Computed properties of BaLa5Sb6 (C2/m)

The starting structure is a guess, made by putting other elements into a known structure and scaling its cell.

How was it computed?
The geometry is from r2SCAN (our DFT code, 500 eV cutoff) under symmetry constraints. Single-point runs followed with the hybrid HSE06 (our DFT code). Values from PBEsol (our DFT code) and the machine-learned potential MACE-MPA-0 follow a separate relaxation.

Computing times, on virtual CPUs of a shared AMD EPYC server
Method | k-points | One run
r2SCAN (our DFT code) | 5×5×4 | 83 s on 2 CPUs
r2SCAN (VASP) | 5×5×4 | not given
PBEsol (our DFT code) | 5×5×4 | 91 s on 1 CPU
HSE06 (our DFT code) | 5×5×4 | 1.7 min on 8 CPUs
HSEsol (our DFT code) | 5×5×4 | 1.9 min on 8 CPUs
MACE-MPA-0 | n/a | under 1 s on 1 CPU
One run is the wall time to compute the 12-atom cell from scratch, at fixed geometry with those k-points, plus any analysis of its bands, orbitals and charges, which differs between methods.

HSE06 tends to make a metal's bands too wide and its moments too large, so a GGA is often nearer to measurement. The density of states is a broadened average over interpolated bands, and can be 20% or more from the value at the Fermi level itself.

What does the calculation predict?
Property | r2SCAN | HSE06 | PBEsol | MACE-MPA-0
Formation energy (eV/atom) | −1.429 | n/a | −1.161 | −1.192
Volume per atom (Å³) | 36.60 | n/a | 34.76 | 36.83
Bulk modulus (GPa) | n/a | n/a | 51 | 45
Density of states within 0.4 eV of E_F (states/eV per atom) | 0.56 | 0.45 | 0.54 | n/a
Shear modulus (GPa) | n/a | n/a | 22 | 29
Debye temperature from elasticity (K) | n/a | n/a | 194 | 219

It has no band gap in r2SCAN, and the states at the Fermi level are mainly Sb p. It has none in HSE06 or HSEsol either.

What is known of its stability?
At 0 K, PBEsol finds no imaginary vibration at the zone centre.

Where are the atoms?
The crystal is monoclinic (C2/m). Its primitive cell in POSCAR format:
BaLa5Sb6
1.0
4.0628 -7.0482 -0.0006
4.0628 7.0482 -0.0006
-2.7202 0 7.6697
Sb Ba La
6 1 5
Direct
0.2614 0.2614 0.7444
0.7386 0.7386 0.2556
0.9137 0.5672 0.7423
0.0863 0.4328 0.2577
0.4328 0.0863 0.2577
0.5672 0.9137 0.7423
0 0 0
0.5 0.5 0.5
0.6677 0.3323 0
0.3323 0.6677 0
0.8367 0.1633 0.5
0.1633 0.8367 0.5